Relaxed surfaces of Lu3TbBr6 (P2/m)

Miller indices refer to the conventional cell with roughly a = 16.4 Å, b = 3.8 Å, c = 10.6 Å, beta = 120.5°. A slab's termination, or an adsorbate's site, needn't be the most stable one. Unless it was free, the lattice is the bulk crystal's, which may come from another functional.

A (001) slab (24 Br, 12 Lu and 4 Tb atoms), relaxed in r2SCAN+rVV10:
40
Lattice="3.7825 0 0 0 16.5235 0 0 0 33.9915" pbc="T T F"
Br 0 6.642 7.914
Br 1.891 14.806 8.112
Tb 1.891 6.01 9.902
Br 1.891 3.209 9.965
Br 0 11.517 9.974
Lu 0 14.248 10.037
Br 0 0.178 11.254
Br 1.891 8.468 11.255
Lu 0 3.9 12.038
Lu 1.891 12.17 12.07
Lu 0 6.93 12.82
Lu 1.891 15.181 12.841
Br 1.891 2.355 13.479
Br 0 10.643 13.487
Br 1.891 7.634 14.801
Br 0 15.881 14.818
Tb 1.891 4.757 15.034
Lu 0 13.046 14.989
Br 0 10.765 16.845
Br 1.891 2.489 16.935
Br 0 5.568 17.147
Br 1.891 13.844 17.056
Lu 0 3.287 19.003
Tb 1.891 11.576 18.957
Br 0 0.452 19.174
Br 1.891 8.699 19.19
Br 0 5.69 20.504
Br 1.891 13.978 20.513
Lu 1.891 1.152 21.151
Lu 0 9.403 21.172
Lu 1.891 4.163 21.922
Lu 0 12.433 21.953
Br 1.891 7.865 22.736
Br 0 16.155 22.738
Lu 0 2.085 23.954
Br 0 4.816 24.018
Br 1.891 13.124 24.026
Tb 1.891 10.323 24.09
Br 1.891 1.527 25.879
Br 0 9.691 26.077

A (100) slab (12 Br, 6 Lu and 2 Tb atoms), relaxed in r2SCAN+rVV10 with the first 8 atoms held:
20
Lattice="3.7825 0 0 0 10.6403 0 0 0 28.7705" pbc="T T F"
Lu 1.891 5.301 11.901
Lu 0 8.277 12.68
Br 1.891 10.45 13.079
Br 0 5.775 13.953
Br 1.891 2.823 14.759
Br 0 8.694 15.604
Tb 1.891 0.274 16.01
Lu 0 3.312 16.832
Br 0 7.025 7.62
Br 1.891 3.229 7.678
Lu 0 4.684 9.07
Lu 1.891 7.53 9.751
Br 0 9.596 10.142
Br 0 3.181 11.38
Br 1.891 5.428 17.309
Br 1.891 9.634 18.622
Lu 0 1.069 19
Tb 1.891 4.005 19.744
Br 1.891 1.554 21.137
Br 0 5.588 21.117

A (20-1) slab (24 Br, 12 Lu and 4 Tb atoms), relaxed in r2SCAN+rVV10:
40
Lattice="3.7825 0 0 0 19.1324 0 0 0 28.9149" pbc="T T F"
Br 0 4.074 7.731
Br 1.891 13.625 7.696
Br 0 0.565 7.889
Br 1.891 10.107 7.867
Lu 1.891 2.366 8.99
Br 1.891 6.813 9.034
Lu 0 11.932 8.973
Br 0 16.487 8.997
Lu 0 5.064 10.385
Tb 1.891 14.697 10.375
Tb 1.891 9.314 10.625
Lu 0 18.945 10.628
Br 0 7.526 12.013
Br 1.891 17.192 11.979
Lu 1.891 2.491 12.079
Lu 0 12.054 12.092
Br 0 4.339 13.096
Br 1.891 13.926 13.107
Br 0 0.767 13.298
Br 1.891 10.343 13.323
Br 1.891 6.523 15.592
Br 0 16.099 15.617
Br 1.891 2.94 15.808
Br 0 12.527 15.819
Lu 0 4.812 16.823
Lu 1.891 14.375 16.836
Br 0 9.34 16.902
Br 1.891 18.807 16.936
Tb 1.891 7.551 18.29
Lu 0 17.053 18.287
Tb 1.891 2.169 18.54
Lu 0 11.802 18.53
Br 0 0.379 19.917
Lu 0 4.934 19.942
Br 1.891 10.052 19.881
Lu 1.891 14.499 19.925
Br 1.891 6.759 21.048
Br 0 16.301 21.026
Br 1.891 3.241 21.219
Br 0 12.792 21.184

A (30-1) slab (24 Br, 12 Lu and 4 Tb atoms), relaxed in r2SCAN+rVV10 with the first 18 atoms held:
40
Lattice="3.7825 0 0 0 27.4265 0 0 0 29.6856" pbc="T T F"
Lu 0 6.604 12.853
Br 1.891 25.034 12.95
Br 1.891 17.232 13.198
Br 1.891 13.784 13.32
Br 1.891 4.539 13.636
Br 1.891 1.09 13.759
Br 1.891 20.715 14.007
Lu 0 11.718 14.104
Lu 0 18.723 14.719
Lu 1.891 8.768 14.978
Tb 1.891 15.698 15.588
Br 0 6.768 15.674
Br 0 26.409 15.976
Br 0 23.056 16.075
Br 0 13.589 16.389
Br 0 10.236 16.488
Br 0 2.45 16.791
Tb 1.891 20.947 16.876
Br 1.891 26.275 7.655
Br 1.891 2.347 8.468
Lu 0 0.384 9.227
Br 0 22.861 9.805
Tb 1.891 24.931 10.136
Br 0 8.109 10.43
Br 0 4.727 10.561
Br 0 11.524 11.276
Tb 1.891 2.63 11.361
Lu 1.891 9.524 11.988
Lu 0 27.065 12.249
Lu 1.891 0.403 17.471
Lu 0 17.953 17.734
Lu 0 24.921 18.37
Br 1.891 15.962 18.467
Br 1.891 22.871 19.153
Br 1.891 19.392 19.301
Lu 0 2.437 19.541
Br 1.891 4.411 19.94
Lu 1.891 27.096 20.471
Br 0 25.136 21.224
Br 0 1.228 22.018

A (10-1) slab (24 Br, 12 Lu and 4 Tb atoms), relaxed in r2SCAN+rVV10 with the first 30 atoms held:
40
Lattice="3.7825 0 0 0 14.3639 0 0 0 38.5319" pbc="T T F"
Br 1.891 3.027 12.532
Lu 0 0.904 12.699
Br 1.891 9.218 13.033
Tb 1.891 12.186 13.02
Br 0 6.225 13.435
Br 1.891 0.171 14.684
Lu 0 8.493 15.12
Br 0 11.446 15.152
Lu 1.891 5.475 15.416
Br 0 3.374 15.572
Br 0 9.37 17.786
Lu 1.891 7.27 17.943
Br 0 1.299 18.206
Lu 0 4.252 18.239
Br 1.891 12.574 18.675
Br 0 6.52 19.923
Tb 1.891 0.559 20.338
Br 1.891 3.527 20.326
Lu 0 11.841 20.659
Br 1.891 9.718 20.826
Br 1.891 1.408 23.049
Lu 0 13.649 23.216
Br 1.891 7.599 23.549
Tb 1.891 10.567 23.537
Br 0 4.606 23.952
Br 1.891 12.916 25.2
Lu 0 6.874 25.636
Br 0 9.827 25.669
Lu 1.891 3.855 25.932
Br 0 1.755 26.089
Br 1.891 14.206 8.138
Br 0 3.822 8.782
Tb 1.891 2.043 9.885
Lu 0 13.421 10.193
Br 1.891 11.319 10.253
Lu 1.891 5.696 28.417
Br 0 7.773 28.374
Lu 0 2.795 28.649
Br 1.891 1.1 29.734
Br 0 4.853 30.46

A (111) slab (48 Br, 24 Lu and 8 Tb atoms), relaxed in r2SCAN+rVV10:
80
Lattice="11.2926 0 0 4.5934 15.5709 0 0 0 27.3071" pbc="T T F"
Br 5.089 12.622 7.246
Br 2.127 0.75 7.327
Br 8.367 4.77 7.291
Br 5.566 7.91 7.439
Br 10.121 8.149 7.426
Br 8.679 0.348 7.514
Tb 15.724 15.033 8.627
Lu 7.88 7.115 8.72
Lu 14.378 11.495 8.683
Lu 6.391 3.634 8.753
Lu 4.405 5.99 9.018
Lu 12.321 13.804 9.014
Br 13.354 8.905 9.122
Tb 10.898 10.406 9.125
Br 5.252 1.102 9.186
Lu 2.945 2.695 9.18
Br 1.775 5.173 9.624
Br 9.7 12.933 9.638
Br 8.015 9.665 9.88
Br 11.426 2.016 9.96
Br 9.25 6.281 10.932
Br 5.918 14.224 10.866
Br 4.459 10.868 11.035
Br 7.763 3.018 11.084
Br 4.165 7.075 11.542
Br 12.002 14.875 11.563
Lu 6.536 5.522 11.785
Tb 14.486 13.401 11.763
Lu 5.162 2.203 11.904
Lu 13.164 10.026 11.878
Lu 3.127 4.533 12.175
Lu 11.036 12.291 12.173
Lu 1.703 1.276 12.34
Tb 9.665 9.006 12.327
Br 12.082 7.486 12.524
Br 8.613 15.276 12.541
Br 11.822 3.756 12.987
Br 8.425 11.515 12.994
Br 10.341 0.463 13.132
Br 6.948 8.115 13.096
Br 7.969 4.86 14.175
Br 4.662 12.779 14.211
Br 6.488 1.567 14.32
Br 3.185 9.379 14.314
Br 2.997 5.618 14.766
Br 10.821 13.408 14.783
Lu 5.314 4.047 14.967
Tb 13.238 11.888 14.98
Lu 3.89 0.79 15.132
Lu 11.867 8.603 15.134
Lu 1.855 3.12 15.403
Lu 9.739 10.868 15.429
Tb 8.417 7.493 15.544
Lu 5.075 15.372 15.522
Br 10.901 6.019 15.744
Br 7.446 13.819 15.765
Br 10.546 2.305 16.223
Br 7.151 10.026 16.272
Br 5.692 6.67 16.442
Br 13.653 14.613 16.375
Br 6.883 3.307 17.347
Br 3.595 11.229 17.427
Br 5.242 0.15 17.683
Br 13.203 7.961 17.669
Lu 4.073 2.628 18.127
Br 1.765 4.221 18.121
Tb 12.005 10.488 18.182
Br 9.55 11.989 18.185
Lu 10.582 7.09 18.293
Lu 7.206 14.904 18.289
Lu 0.626 1.69 18.554
Lu 8.526 9.399 18.624
Lu 15.024 13.778 18.587
Tb 7.18 5.861 18.68
Br 9.631 4.975 19.793
Br 12.782 12.745 19.881
Br 6.045 12.984 19.868
Br 9.943 0.553 20.016
Br 4.89 4.573 19.98
Br 6.522 8.272 20.062

A (111) slab (48 Br, 24 Lu and 8 Tb atoms), relaxed in r2SCAN+rVV10:
80
Lattice="11.2926 0 0 4.5934 15.5709 0 0 0 27.3071" pbc="T T F"
Br 2.133 0.734 7.325
Br 8.411 4.743 7.309
Br 5.103 12.625 7.264
Br 5.579 7.876 7.415
Br 10.12 8.149 7.425
Br 8.646 0.421 7.573
Tb 15.704 15.041 8.613
Lu 6.417 3.596 8.743
Lu 7.879 7.085 8.718
Lu 14.354 11.529 8.674
Lu 4.44 5.959 9.012
Lu 12.296 13.825 9.01
Br 13.345 8.932 9.124
Tb 10.886 10.41 9.113
Br 5.248 1.077 9.205
Lu 2.952 2.686 9.169
Br 1.792 5.169 9.609
Br 9.68 12.929 9.638
Br 8.015 9.65 9.877
Br 11.429 2.021 9.955
Br 9.266 6.274 10.934
Br 5.908 14.242 10.857
Br 4.443 10.895 11.029
Br 7.767 3.009 11.093
Br 4.169 7.072 11.53
Br 12.003 14.883 11.573
Lu 6.545 5.52 11.774
Tb 14.48 13.423 11.773
Lu 5.157 2.208 11.907
Lu 13.155 10.039 11.873
Lu 3.124 4.54 12.169
Lu 11.019 12.303 12.171
Lu 1.702 1.276 12.337
Tb 9.663 8.995 12.317
Br 12.085 7.491 12.52
Br 8.611 15.272 12.546
Br 11.824 3.755 12.984
Br 8.423 11.498 13
Br 10.336 0.473 13.13
Br 6.951 8.11 13.096
Br 7.974 4.85 14.177
Br 4.66 12.783 14.211
Br 6.486 1.568 14.323
Br 3.188 9.396 14.307
Br 2.999 5.622 14.761
Br 10.818 13.403 14.787
Lu 5.315 4.047 14.97
Tb 13.24 11.899 14.99
Lu 3.893 0.783 15.138
Lu 11.884 8.591 15.136
Lu 1.861 3.115 15.4
Lu 9.749 10.855 15.435
Tb 8.423 7.471 15.534
Lu 5.066 15.374 15.533
Br 10.9 6.011 15.734
Br 7.442 13.822 15.777
Br 10.543 2.314 16.214
Br 7.167 9.999 16.278
Br 5.702 6.652 16.45
Br 13.637 14.62 16.373
Br 6.881 3.302 17.352
Br 3.595 11.244 17.43
Br 5.225 0.154 17.698
Br 13.223 7.965 17.669
Lu 4.065 2.637 18.138
Br 1.769 4.246 18.102
Tb 12.017 10.484 18.194
Br 9.558 11.962 18.183
Lu 10.608 7.069 18.297
Lu 7.171 14.935 18.295
Lu 0.6 1.727 18.564
Lu 8.549 9.364 18.633
Lu 15.025 13.809 18.589
Tb 7.2 5.852 18.695
Br 9.663 4.902 19.734
Br 12.784 12.745 19.882
Br 6.032 13.018 19.892
Br 9.898 0.58 19.998
Br 4.885 4.589 19.982
Br 6.508 8.269 20.043

A (310) slab (48 Br, 24 Lu and 8 Tb atoms), relaxed in r2SCAN+rVV10:
80
Lattice="10.6403 0 0 2.1857 18.1745 0 0 0 28.0298" pbc="T T F"
Br 8.561 0.616 7.448
Br 4.443 9.719 7.375
Br 9.803 4.198 8.012
Br 5.513 13.661 8.037
Br 2.671 5.178 8.941
Lu 3.158 7.934 8.97
Br 8.991 14.267 9.01
Lu 9.513 17.008 9.069
Br 5.674 2.965 9.199
Br 11.967 12.102 9.214
Tb 4.065 11.594 9.49
Lu 8.332 2.427 9.558
Tb 10.838 6.086 10.014
Lu 6.612 15.238 10.104
Lu 11.683 9.662 10.444
Lu 5.234 0.594 10.51
Br 5.297 7.06 10.548
Br 11.672 16.127 10.593
Br 10.432 1.398 10.971
Br 6.239 10.6 10.956
Br 8.505 4.602 11.307
Br 4.358 13.763 11.379
Br 9.534 8.138 11.472
Br 5.289 17.221 11.511
Lu 3.206 5.585 11.819
Br 2.877 2.755 11.879
Br 9.212 11.861 11.911
Lu 9.587 14.653 11.855
Tb 4.041 9.055 12.277
Lu 10.435 18.081 12.311
Tb 10.945 3.753 12.881
Lu 6.707 12.877 12.905
Br 5.774 0.947 13.182
Br 1.494 10.045 13.156
Lu 1.021 7.259 13.324
Lu 7.454 16.355 13.346
Br 5.35 4.671 13.453
Br 11.744 13.752 13.454
Br 6.271 8.192 13.939
Br 12.627 17.201 13.901
Br 8.74 2.178 14.091
Br 4.57 11.343 14.129
Br 9.661 5.7 14.577
Br 5.453 14.792 14.576
Lu 3.35 3.111 14.706
Lu 9.743 12.19 14.684
Br 9.238 9.424 14.848
Br 2.878 0.325 14.874
Tb 4.067 6.618 15.148
Lu 10.49 15.667 15.124
Lu 6.763 10.464 15.719
Tb 0.33 1.315 15.753
Br 7.985 16.684 16.119
Lu 1.165 4.785 16.211
Br 1.494 7.616 16.15
Lu 7.61 13.891 16.175
Br 11.908 11.324 16.519
Br 5.478 2.233 16.558
Br 6.507 5.769 16.723
Br 2.199 14.781 16.651
Br 4.58 8.973 17.059
Br 10.958 17.944 17.074
Br 5.525 12.418 17.436
Br 9.715 3.31 17.482
Lu 9.778 9.777 17.52
Lu 3.328 0.708 17.585
Lu 10.586 13.307 17.926
Tb 4.174 4.284 18.016
Lu 6.679 7.943 18.472
Tb 2.492 16.951 18.54
Br 9.338 7.406 18.83
Br 5.23 16.443 18.816
Lu 7.684 11.537 18.96
Br 8.206 14.278 19.02
Lu 1.213 2.436 19.06
Br 1.7 5.192 19.089
Br 5.209 6.173 20.018
Br 11.685 14.884 19.993
Br 6.45 9.754 20.582
Br 10.569 0.651 20.654

A (11-2) slab (48 Br, 24 Lu and 8 Tb atoms), relaxed in r2SCAN+rVV10:
80
Lattice="13.0555 0 0 3.9732 14.3123 0 0 0 27.55" pbc="T T F"
Br 0.798 2.342 7.036
Br 9.502 9.346 7.131
Br 5.397 2.762 8.193
Br 13.842 9.644 8.356
Br 9.456 0.601 8.823
Lu 12.281 1.027 8.827
Br 11.903 6.398 8.835
Br 4.973 7.741 8.826
Br 7.402 13.579 8.762
Lu 7.787 8.141 8.871
Tb 2.707 2.004 9.076
Lu 11.243 9.063 9.236
Lu 5.884 5.2 9.509
Tb 14.366 12.299 9.452
Br 2.915 4.859 9.618
Br 11.338 11.876 9.577
Lu 4.97 12.976 9.824
Lu 9.48 5.764 9.907
Br 11.344 3.016 10.614
Br 6.891 10.13 10.63
Br 7.817 3.641 10.723
Br 3.368 10.823 10.694
Lu 9.927 0.786 11.714
Lu 5.446 7.939 11.733
Br 3.404 1.946 11.799
Br 11.878 8.988 11.9
Br 7.154 0.277 12.023
Tb 0.454 1.565 12.026
Br 2.67 7.467 11.998
Lu 8.951 8.628 12.087
Lu 3.685 4.883 12.459
Tb 12.193 11.969 12.466
Br 5.498 13.209 12.54
Br 13.887 4.441 12.645
Br 10.002 6.011 12.608
Br 9.282 11.459 12.666
Lu 15.738 12.793 12.743
Lu 7.186 5.595 12.78
Br 9.206 2.577 13.784
Br 5.686 3.407 13.768
Br 4.767 9.732 13.782
Br 14.303 10.561 13.766
Lu 7.771 0.346 14.807
Lu 3.267 7.544 14.77
Br 1.171 1.679 14.884
Br 13.507 7.128 14.942
Br 9.622 8.697 14.905
Br 8.929 14.242 15.01
Tb 11.316 1.17 15.084
Lu 6.768 8.256 15.091
Lu 1.502 4.511 15.463
Tb 9.999 11.574 15.524
Br 16.355 12.861 15.527
Br 7.783 5.672 15.552
Br 11.631 4.151 15.65
Lu 5.007 5.199 15.817
Br 7.049 11.193 15.751
Lu 13.582 12.353 15.836
Br 2.637 9.497 16.827
Br 7.086 2.315 16.856
Br 3.562 3.009 16.92
Br 12.165 10.122 16.936
Lu 14.028 7.375 17.643
Lu 5.483 0.163 17.726
Br 7.538 8.28 17.932
Br 12.171 1.263 17.973
Lu 4.569 7.938 18.041
Tb 9.142 0.84 18.098
Lu 12.266 4.076 18.314
Tb 7.746 11.135 18.474
Lu 2.666 4.998 18.679
Br 5.48 5.398 18.724
Br 11.606 6.741 18.715
Lu 11.228 12.112 18.723
Br 14.053 12.538 18.727
Br 7.025 13.873 18.788
Br 9.667 3.495 19.194
Br 5.056 10.376 19.357
Br 14.007 3.792 20.419
Br 9.655 10.796 20.514

A (31-3) slab (60 Br, 30 Lu and 10 Tb atoms), relaxed in r2SCAN+rVV10:
100
Lattice="14.3639 0 0 -1.6191 15.4714 0 0 0 29.8658" pbc="T T F"
Br 0.223 11.542 7.387
Br 8.153 3.704 7.537
Br 0.022 0.638 8.599
Br 6.392 8.354 8.643
Lu 7.156 5.669 9.144
Lu -0.831 13.406 9.078
Br 1.501 7.396 9.286
Br 7.623 15.236 9.496
Br 11.367 2.633 9.607
Br 3.514 10.3 9.66
Tb 0.625 10.137 9.788
Lu 8.573 2.445 9.943
Tb 10.496 15.147 10.012
Lu 4.206 7.407 10.073
Br 1.312 14.85 10.146
Br 9.293 7.079 10.216
Br 6 1.524 10.319
Br 12.382 9.174 10.296
Lu 5.297 4.06 11.03
Lu 11.69 11.73 10.957
Br 0.158 3.566 11.217
Br 6.538 11.262 11.235
Lu 0.861 0.819 11.414
Lu 7.243 8.529 11.477
Br 3.202 5.688 11.973
Br 9.594 13.336 11.956
Tb 0.535 12.986 12.247
Br 3.505 12.961 12.246
Lu 8.459 5.289 12.319
Br 11.377 5.279 12.26
Tb 12.194 2.461 12.5
Br 1.234 10.09 12.526
Lu 4.254 10.196 12.51
Br 9.141 2.421 12.612
Br 3.047 2.188 12.661
Br 9.406 9.867 12.711
Lu 11.841 14.584 13.319
Lu 5.44 6.891 13.368
Br 6.18 4.155 13.642
Br 12.572 11.842 13.585
Br 0.122 6.359 13.827
Br 6.518 14.056 13.793
Lu 0.901 3.632 13.977
Lu 7.286 11.334 13.982
Br 11.36 0.604 14.491
Br 3.359 8.425 14.49
Br 5.157 0.301 14.744
Tb 2.187 0.332 14.76
Lu 8.499 8.066 14.804
Br 11.413 8.079 14.777
Br 9.207 5.248 15.122
Tb 12.177 5.217 15.106
Br 1.332 12.941 15.089
Lu 4.245 12.954 15.062
Br 3.004 4.945 15.374
Br 9.386 12.595 15.376
Lu 13.463 1.917 15.889
Lu 5.459 9.686 15.884
Br 12.623 14.661 16.039
Br 6.227 6.964 16.073
Br 8.184 1.394 16.223
Br 0.173 9.178 16.281
Lu 0.904 6.436 16.547
Lu 7.305 14.129 16.498
Br 11.316 3.361 17.204
Br 3.339 11.153 17.155
Br 5.223 3.128 17.254
Br 11.511 10.93 17.34
Tb 2.17 3.087 17.366
Lu 8.491 10.824 17.355
Lu 5.905 0.26 17.547
Br 2.987 0.27 17.606
Tb 12.21 8.034 17.619
Br 9.24 8.059 17.619
Br 3.15 7.684 17.91
Br 9.542 15.332 17.892
Lu 5.502 12.492 18.389
Lu 13.503 4.729 18.452
Br -0.158 1.983 18.649
Br 6.207 9.758 18.631
Lu 9.067 1.489 18.836
Lu 1.054 9.29 18.908
Br 8.364 4.025 19.547
Br 0.363 11.846 19.57
Br 3.452 13.941 19.649
Br 11.433 6.17 19.72
Lu 8.539 13.613 19.793
Lu 5.791 3.103 19.923
Tb 2.249 5.873 19.854
Tb 12.12 10.883 20.078
Br 9.231 10.72 20.206
Br 2.997 2.916 20.259
Br 5.122 5.784 20.37
Br 11.244 13.624 20.58
Lu 5.589 15.351 20.721
Lu -0.788 7.614 20.788
Br 6.352 12.666 21.223
Br -0.022 4.91 21.267
Br 6.211 1.845 22.328
Br 12.522 9.478 22.479

A (30-2) slab (36 Br, 18 Lu and 6 Tb atoms), relaxed in r2SCAN+rVV10 with the first 38 atoms held:
60
Lattice="3.7825 0 0 0 32.1174 0 0 0 33.3907" pbc="T T F"
Br 1.891 9.505 12.393
Lu 0 20.386 12.401
Br 1.891 29.64 12.87
Br 0 12.577 12.962
Br 0 23.166 13.399
Br 1.891 6.103 13.491
Lu 0 8.163 14.029
Lu 0 15.357 13.96
Br 1.891 26.237 13.968
Tb 1.891 11.18 14.734
Lu 1.891 18.306 14.669
Br 0 0.249 14.77
Br 0 20.342 15.208
Br 1.891 3.209 15.37
Br 1.891 13.989 15.694
Br 0 28.973 15.856
Tb 1.891 6.017 16.33
Br 0 16.949 16.294
Lu 1.891 31.009 16.396
Lu 0 9.034 17.036
Lu 0 1.841 17.105
Br 1.891 23.077 17.097
Br 1.891 11.095 17.573
Br 0 26.149 17.665
Br 0 4.62 18.102
Br 1.891 19.675 18.194
Br 1.891 7.692 18.671
Lu 0 21.735 18.732
Lu 0 28.929 18.663
Tb 1.891 24.752 19.438
Lu 1.891 31.878 19.372
Br 0 13.821 19.474
Br 0 1.796 19.912
Br 1.891 16.781 20.074
Br 1.891 27.561 20.397
Br 0 10.428 20.56
Tb 1.891 19.589 21.034
Br 0 30.521 20.997
Br 1.891 28.06 7.679
Br 1.891 24.638 8.71
Lu 0 26.645 9.361
Br 0 31.594 9.578
Br 0 18.768 10.077
Tb 1.891 29.559 10.061
Br 1.891 21.747 10.664
Br 0 15.408 11.107
Tb 1.891 24.543 11.604
Lu 1.891 17.419 11.716
Lu 0 27.543 12.348
Lu 1.891 12.524 21.085
Lu 0 22.623 21.714
Lu 0 15.44 21.839
Br 1.891 24.658 22.319
Br 0 18.196 22.814
Lu 0 10.597 23.302
Br 1.891 21.291 23.366
Br 1.891 8.65 23.803
Lu 1.891 13.405 24.054
Br 0 15.382 24.713
Br 0 11.936 25.697

A (21-2) slab (48 Br, 24 Lu and 8 Tb atoms), relaxed in r2SCAN+rVV10 with the first 33 atoms held:
80
Lattice="13.0555 0 0 1.7814 14.253 0 0 0 30.4931" pbc="T T F"
Br 11.704 5.355 12.351
Br 4.969 1.183 12.575
Br 14.156 14.166 13.315
Br 7.421 9.994 13.539
Tb 7.799 12.938 13.546
Br 3.555 4.588 13.591
Lu 14.088 8.829 13.742
Lu 11.371 13.775 13.691
Br 7.056 3.8 13.831
Br 4.894 12.555 13.837
Lu 4.554 9.622 13.856
Br 11.304 8.421 14.121
Br 5.63 7.201 14.839
Br 12.039 3.067 15.124
Lu 12.379 6.001 15.105
Br 9.877 11.822 15.129
Lu 2.845 6.793 15.218
Lu 5.563 1.847 15.269
Tb 9.134 2.685 15.414
Br 9.513 5.629 15.421
Br 13.379 11.035 15.369
Br 2.777 1.457 15.645
Br 10.183 0.187 16.386
Br 5.229 10.268 16.609
Tb 5.607 13.212 16.617
Br 1.363 4.862 16.662
Lu 11.896 9.103 16.813
Lu 9.179 14.049 16.762
Br 4.864 4.074 16.902
Lu 2.362 9.896 16.926
Br 2.702 12.829 16.907
Br 9.112 8.695 17.192
Br 3.438 7.475 17.91
Br 11.567 2.016 7.258
Br 4.975 9.424 8.858
Br 1.06 4.886 9.236
Br 7.215 0.822 9.429
Lu 10.034 1.248 9.382
Tb 13.297 2.192 9.462
Br 2.954 13.757 9.606
Br 9.391 9.854 9.939
Tb 9.963 12.653 10.547
Br 9.066 3.508 10.749
Br 6.895 12.321 10.711
Lu 3.28 8.55 10.814
Lu 13.575 13.309 10.755
Lu 6.801 9.54 10.897
Br 7.457 6.853 11.04
Br 13.567 8.116 10.974
Lu 1.533 5.665 11.948
Br 1.203 2.691 12.089
Br 11.967 11.412 12.098
Lu 7.751 1.544 12.232
Lu 5.061 6.496 12.246
Br 2.459 10.815 12.21
Tb 11.274 2.415 12.322
Br 9.781 3.362 18.233
Lu 10.25 6.252 18.16
Lu 13.72 7.086 18.246
Lu 3.296 2.166 18.252
Br 7.75 12.052 18.29
Br 7.258 6.015 18.398
Br 11.316 11.466 18.387
Tb 6.865 3.016 18.609
Br 0.831 1.803 19.336
Br 7.871 0.502 19.561
Tb 3.334 13.341 19.622
Lu 5.081 0.074 19.683
Br 12.403 5.138 19.721
Lu 9.709 9.585 19.731
Br 3.204 10.487 19.688
Lu 13.261 10.174 19.888
Br 13.745 12.834 20.683
Lu 8.274 6.485 20.925
Br 7.275 9.065 20.896
Br 1.207 7.848 21.041
Lu 11.461 7.403 21.075
Br 7.397 3.934 21.363
Br 5.252 13.395 21.673
Br 9.863 6.641 23.151

A (211) slab (48 Br, 24 Lu and 8 Tb atoms), relaxed in r2SCAN+rVV10 with the first 32 atoms held:
80
Lattice="11.2926 0 0 5.8604 17.342 0 0 0 27.5088" pbc="T T F"
Br 12.053 5.421 11.39
Tb 14.52 11.373 11.734
Br 12.118 12.888 11.753
Lu 11.024 10.261 11.888
Br 6.925 6.006 12.026
Br 12.369 16.689 12.077
Br 7.946 2.578 12.516
Br 8.438 9.291 12.536
Lu 9.783 15.704 12.715
Br 8.703 13.092 12.866
Lu 6.346 14.616 12.911
Lu 5.265 1.646 13.15
Br 2.908 3.17 13.195
Lu 1.827 0.558 13.346
Br 3.173 6.971 13.525
Br 14.958 13.683 13.545
Br 4.685 10.255 14.035
Br 16.395 16.915 13.984
Lu 11.879 6 14.173
Br 10.786 3.374 14.308
Tb 8.383 4.889 14.327
Tb 13.253 9.326 14.651
Br 10.851 10.841 14.671
Lu 9.757 8.214 14.805
Br 5.658 3.959 14.944
Br 11.102 14.642 14.995
Br 6.679 0.531 15.434
Br 7.171 7.244 15.453
Lu 8.517 13.657 15.633
Br 7.436 11.045 15.783
Lu 5.079 12.569 15.828
Br 1.641 1.123 16.113
Br 5.217 11.393 7.144
Br 13.478 14.651 7.893
Br 6.849 15.033 7.908
Br 13.297 7.481 8.299
Lu 14.473 10.101 8.365
Br 7.091 1.653 8.557
Tb 11.088 9.164 8.651
Br 8.529 8.077 8.824
Tb 4.567 13.517 8.949
Lu 12.472 12.393 9.073
Br 4.357 4.745 9.331
Br 9.794 11.488 9.543
Br 9.116 4.565 9.561
Br 9.934 15.089 9.84
Lu 5.147 0.311 9.85
Lu 7.586 16.632 10.086
Lu 6.657 3.701 10.406
Lu 3.158 2.573 10.508
Br 4.462 8.953 10.565
Br 16.088 15.792 10.707
Br 11.819 1.65 10.955
Br 5.99 12.293 11.039
Tb 9.638 6.941 11.329
Lu 13.147 8.07 11.271
Lu 9.887 16.972 16.139
Lu 6.428 15.855 16.235
Br 1.849 4.893 16.548
Br 13.644 11.723 16.498
Br 3.578 8.157 16.908
Lu 10.483 4.009 17.013
Br 15.133 14.971 16.95
Tb 7.032 2.875 17.146
Tb 11.988 7.323 17.497
Lu 8.485 6.274 17.706
Br 9.555 8.849 17.727
Br 4.453 1.942 17.87
Br 9.792 12.464 17.982
Br 9.413 1.749 18.155
Lu 7.12 11.537 18.45
Lu 3.718 10.46 18.505
Br 10.891 15.89 18.67
Lu 8.459 14.721 18.762
Br 6.424 5.033 18.92
Lu 5.163 13.847 19.126
Br 6.383 16.436 19.21
Br 12.752 9.206 19.586
Br 5.97 9.408 19.722
Br 14.49 12.492 20.371
